Relaxed structures from a DFT study of a recoiling O atom in MgO (Fm-3m); bonded to 6 Mg, 184-atom cell at 0 K, 37° from pointing at a bonded neighbour, on a line that passes 0.6 Å from the O atom 2.9 Å ahead

They can include metastable forms, forms that only their symmetry keeps from distorting, and reference structures, such as a clean host or a free molecule. Many lattices were held, and may come from another functional. Learned potentials proposed many of the starting structures, and made any amorphous part.

A supercell after a recoil (92 Mg and 92 O atoms), relaxed in r2SCAN:
184
Lattice="-10.4877 4.1951 6.2926 2.0975 2.0975 12.5853 0 12.5853 4.1951" pbc="T T T"
O -0.051 4.19 2.036
O -2.14 2.079 2.069
Mg -0.025 2.075 2.059
O -4.241 2.078 4.128
Mg -2.146 2.079 4.136
O -0.046 2.079 4.139
Mg -4.246 4.178 4.119
O -2.148 4.182 4.122
Mg -0.044 4.183 4.119
O -4.241 6.278 4.116
Mg -2.147 6.282 4.122
O -0.045 6.284 4.12
O -2.143 8.371 4.124
Mg -0.04 8.376 4.123
O -0.032 10.455 4.132
O -2.144 2.079 6.22
Mg -0.046 2.072 6.219
O -8.414 4.16 6.227
Mg -6.338 4.174 6.221
O -4.262 4.178 6.2
Mg -2.174 4.186 6.199
O -0.048 4.184 6.186
Mg -8.404 6.269 6.238
O -6.327 6.278 6.214
Mg -4.243 6.282 6.216
O -2.155 6.287 6.205
Mg -0.052 6.306 6.2
Mg -6.336 8.377 6.223
O -4.244 8.377 6.219
Mg -2.148 8.374 6.226
O -0.044 8.392 6.206
Mg -4.24 10.47 6.225
O -2.143 10.452 6.245
Mg -0.042 10.467 6.225
O -4.24 12.57 6.23
O -0.038 12.553 6.245
Mg -2.138 12.537 6.25
O -2.224 4.188 8.241
Mg -0.062 4.197 8.174
O -0.054 6.356 8.243
O -0.044 2.093 8.332
Mg -8.428 4.154 8.329
O -6.335 4.171 8.322
Mg -4.264 4.183 8.294
Mg -6.329 6.282 8.324
O -4.259 6.288 8.313
Mg -2.157 6.287 8.313
Mg -8.43 8.396 8.323
O -6.334 8.388 8.32
Mg -4.244 8.383 8.318
O -2.154 8.389 8.318
Mg -0.051 8.398 8.295
O -8.432 10.475 8.32
Mg -6.332 10.477 8.32
O -4.242 10.477 8.322
Mg -2.146 10.471 8.327
O -0.043 10.474 8.326
Mg -8.423 12.562 8.32
O -6.331 12.564 8.321
Mg -4.24 12.567 8.324
O -2.142 12.565 8.33
Mg -0.039 12.565 8.327
Mg -6.33 14.656 8.324
O -0.457 4.584 10.014
Mg -6.347 4.181 10.421
O -4.281 4.183 10.42
Mg -2.293 4.194 10.408
Mg -8.429 6.279 10.44
O -6.337 6.285 10.432
Mg -4.265 6.309 10.418
O -2.222 6.357 10.413
Mg -0.06 6.424 10.403
O -8.434 8.387 10.426
Mg -6.344 8.385 10.418
O -4.263 8.401 10.42
Mg -2.172 8.401 10.414
O -0.046 8.413 10.418
Mg -8.433 10.48 10.42
O -6.341 10.48 10.421
Mg -4.249 10.481 10.421
O -2.147 10.481 10.423
Mg -0.044 10.479 10.419
O -8.43 12.565 10.419
Mg -6.337 12.568 10.421
O -4.241 12.571 10.422
Mg -2.146 12.572 10.423
O -0.042 12.57 10.423
Mg -8.426 14.654 10.422
O -6.335 14.659 10.421
Mg -4.244 14.665 10.42
O 0.373 3.776 10.828
Mg -4.251 4.18 12.528
O -2.133 4.179 12.508
O -8.435 6.281 12.526
Mg -6.335 6.278 12.526
O -4.244 6.278 12.521
Mg -2.145 6.281 12.499
O -0.045 6.268 12.508
Mg -8.424 8.381 12.511
O -6.337 8.379 12.52
Mg -4.239 8.38 12.515
O -2.141 8.383 12.518
Mg -0.045 8.386 12.525
O -8.433 10.474 12.513
Mg -6.338 10.477 12.518
O -4.24 10.478 12.519
Mg -2.143 10.476 12.518
O -0.044 10.473 12.517
Mg -8.434 12.569 12.518
O -6.337 12.568 12.52
Mg -4.239 12.572 12.516
O -2.139 12.575 12.52
Mg -0.043 12.561 12.509
O -8.43 14.66 12.524
Mg -6.337 14.66 12.52
O -4.246 14.663 12.52
Mg -2.146 14.686 12.515
Mg -0.032 4.163 12.665
Mg -2.153 4.177 14.624
Mg -8.43 6.274 14.632
O -6.329 6.276 14.613
Mg -4.236 6.277 14.609
O -2.14 6.274 14.607
Mg -0.048 6.29 14.623
O -8.441 8.376 14.624
Mg -6.323 8.375 14.602
O -4.237 8.376 14.609
Mg -2.145 8.376 14.608
O -0.046 8.376 14.612
Mg 2.055 8.377 14.612
Mg -8.452 10.477 14.612
O -6.339 10.471 14.617
Mg -4.239 10.473 14.612
O -2.145 10.472 14.612
Mg -0.045 10.466 14.615
O -0.041 12.532 14.616
O -8.432 12.575 14.619
Mg -6.339 12.568 14.613
O -4.241 12.57 14.614
Mg -2.152 12.561 14.615
Mg -0.026 14.523 14.632
Mg -8.432 14.663 14.622
O -6.338 14.664 14.618
Mg -4.252 14.657 14.614
O -2.133 14.677 14.615
O -8.431 16.756 14.631
O -8.352 6.198 16.719
Mg -6.308 6.242 16.712
O -4.235 6.27 16.703
Mg -8.28 8.361 16.72
O -6.294 8.373 16.711
Mg -4.227 8.374 16.705
O -8.442 10.463 16.712
Mg -6.322 10.486 16.709
O -4.237 10.475 16.707
Mg -2.144 10.473 16.709
Mg -0.038 12.546 16.74
Mg -8.423 12.579 16.712
O -6.334 12.571 16.709
Mg -4.235 12.572 16.713
O -2.143 12.564 16.71
O -8.431 14.667 16.717
Mg -6.334 14.668 16.713
O -4.236 14.669 16.71
Mg -2.124 14.663 16.715
Mg 2.07 14.655 16.724
Mg -8.429 16.763 16.721
O -6.338 16.764 16.718
O -0.034 14.589 16.792
Mg -8.429 10.454 18.813
O -6.328 10.483 18.801
O -8.436 12.566 18.806
Mg -6.335 12.571 18.808
O -4.238 12.572 18.807
Mg -8.433 14.665 18.809
O -6.334 14.662 18.807
Mg -4.235 14.664 18.808
O -8.433 16.757 18.809
Mg -6.334 16.759 18.811
O -4.236 16.761 18.807
O -8.351 8.366 18.892
O -8.428 14.659 20.904
Mg -8.403 16.739 20.912
O -6.311 16.737 20.905

A supercell after a recoil (92 Mg and 92 O atoms), relaxed in r2SCAN:
184
Lattice="-10.4877 4.1951 6.2926 2.0975 2.0975 12.5853 0 12.5853 4.1951" pbc="T T T"
O -0.047 4.184 2.032
O -2.219 2.081 2.123
Mg -0.085 2.078 2.197
Mg -4.239 4.187 4.138
O -2.141 4.189 4.145
Mg -0.044 4.198 4.149
O -4.228 6.283 4.126
Mg -2.141 6.281 4.133
O -0.044 6.285 4.136
O -2.143 8.373 4.136
Mg -0.046 8.375 4.139
O -0.048 10.44 4.14
O -4.262 2.09 4.164
Mg -2.176 2.083 4.17
O -0.057 2.088 4.19
O -2.148 2.088 6.248
Mg -0.048 2.089 6.249
O -8.442 4.194 6.224
Mg -6.327 4.181 6.234
O -4.236 4.187 6.238
Mg -2.144 4.186 6.235
O -0.046 4.19 6.235
Mg -8.286 6.304 6.185
O -6.288 6.288 6.218
Mg -4.224 6.285 6.229
O -2.14 6.284 6.233
Mg -0.046 6.286 6.233
Mg -6.311 8.411 6.228
O -4.232 8.381 6.235
Mg -2.143 8.377 6.238
O -0.046 8.375 6.237
Mg -4.238 10.481 6.239
O -2.151 10.459 6.246
O -4.255 12.574 6.247
Mg -2.155 12.563 6.249
Mg -0.054 10.452 6.266
O -0.061 12.492 6.318
O -0.04 2.095 8.336
Mg -8.456 4.175 8.333
O -6.334 4.188 8.327
Mg -4.236 4.186 8.331
O -2.14 4.188 8.331
Mg -0.055 4.19 8.319
Mg -6.304 6.287 8.339
O -4.229 6.284 8.335
Mg -2.137 6.285 8.334
O -0.044 6.284 8.324
Mg -8.428 8.401 8.313
O -6.321 8.389 8.335
Mg -4.232 8.383 8.335
O -2.141 8.376 8.337
Mg -0.042 8.378 8.337
O -8.433 10.49 8.334
Mg -6.331 10.486 8.333
O -4.239 10.478 8.339
Mg -2.145 10.474 8.343
Mg -8.432 12.581 8.333
O -6.341 12.581 8.338
Mg -4.244 12.573 8.342
Mg -6.343 14.68 8.339
O -0.046 10.457 8.358
Mg -0.051 12.549 8.362
O -2.153 12.567 8.357
Mg -6.337 4.19 10.424
O -4.24 4.19 10.425
Mg -2.149 4.186 10.419
O -0.034 4.187 10.434
O -6.327 6.286 10.436
Mg -4.23 6.285 10.432
O -2.133 6.28 10.432
Mg -0.022 6.287 10.428
O -8.435 8.387 10.433
Mg -6.333 8.383 10.425
O -4.232 8.38 10.429
Mg -2.134 8.38 10.428
O -0.04 8.384 10.434
Mg -8.43 10.485 10.427
O -6.335 10.481 10.428
Mg -4.236 10.479 10.43
O -2.14 10.476 10.436
Mg -0.043 10.476 10.437
O -8.434 12.577 10.428
Mg -6.335 12.577 10.43
O -4.243 12.577 10.436
Mg -2.146 12.573 10.438
O -0.043 12.576 10.442
Mg -8.425 14.664 10.428
O -6.343 14.677 10.435
Mg -4.247 14.673 10.439
Mg -8.423 6.283 10.46
Mg -4.246 4.189 12.525
O -2.177 4.186 12.528
Mg -0.189 4.169 12.542
O -8.43 6.284 12.531
Mg -6.328 6.286 12.528
O -4.235 6.287 12.524
Mg -2.147 6.293 12.526
O -0.03 6.273 12.527
Mg -8.431 8.388 12.519
O -6.329 8.384 12.517
Mg -4.228 8.386 12.515
O -2.132 8.382 12.52
Mg -0.05 8.392 12.524
O -8.433 10.487 12.517
Mg -6.328 10.487 12.516
O -4.232 10.483 12.518
Mg -2.139 10.482 12.525
O -0.041 10.482 12.527
Mg -8.432 12.584 12.52
O -6.333 12.583 12.519
Mg -4.237 12.58 12.524
O -2.139 12.579 12.529
Mg -0.045 12.579 12.53
O -8.435 14.673 12.522
Mg -6.338 14.677 12.527
O -4.24 14.678 12.527
Mg -2.142 14.674 12.53
O 1.651 3.78 12.937
Mg -8.431 6.276 14.612
O -6.335 6.285 14.616
Mg -4.235 6.287 14.621
O -2.142 6.285 14.621
Mg -0.047 6.269 14.626
O -8.43 8.386 14.58
Mg -6.303 8.392 14.591
O -4.213 8.385 14.594
Mg -2.131 8.382 14.613
O -0.036 8.379 14.618
Mg 2.056 8.395 14.633
Mg -8.425 10.512 14.593
O -6.323 10.493 14.597
Mg -4.23 10.487 14.612
O -2.134 10.48 14.616
Mg -0.043 10.479 14.621
O -8.43 12.601 14.599
Mg -6.329 12.587 14.612
O -4.235 12.584 14.615
Mg -2.141 12.578 14.622
O -0.041 12.572 14.621
Mg -8.433 14.678 14.62
O -6.333 14.683 14.617
Mg -4.239 14.679 14.619
O -2.146 14.678 14.619
Mg -0.046 14.674 14.642
O -8.432 16.769 14.639
Mg -2.165 4.182 14.655
Mg -8.42 8.398 16.563
O -6.258 8.394 16.633
O -8.422 10.562 16.635
O -8.433 6.294 16.727
Mg -6.333 6.303 16.713
O -4.234 6.286 16.72
Mg -4.209 8.389 16.682
Mg -6.324 10.496 16.699
O -4.222 10.486 16.705
Mg -2.141 10.476 16.716
Mg -8.424 12.605 16.69
O -6.326 12.602 16.705
Mg -4.239 12.577 16.714
O -2.158 12.558 16.719
Mg -0.074 12.552 16.728
Mg 2.04 14.527 16.736
Mg -2.166 14.649 16.727
O -0.123 14.597 16.729
O -8.43 14.683 16.721
Mg -6.331 14.683 16.715
O -4.241 14.678 16.719
Mg -8.43 16.771 16.725
O -6.333 16.777 16.722
O -8.037 8.791 18.396
Mg -8.413 10.628 18.801
O -6.258 10.567 18.799
O -8.428 12.618 18.816
Mg -6.305 12.609 18.809
O -4.22 12.601 18.82
Mg -8.431 14.684 18.817
O -6.333 14.687 18.82
Mg -4.236 14.68 18.824
O -8.432 16.774 18.82
Mg -6.332 16.777 18.821
O -4.245 16.776 18.825
O -8.432 14.676 20.917
Mg -8.435 16.762 20.907
O -6.341 16.777 20.92
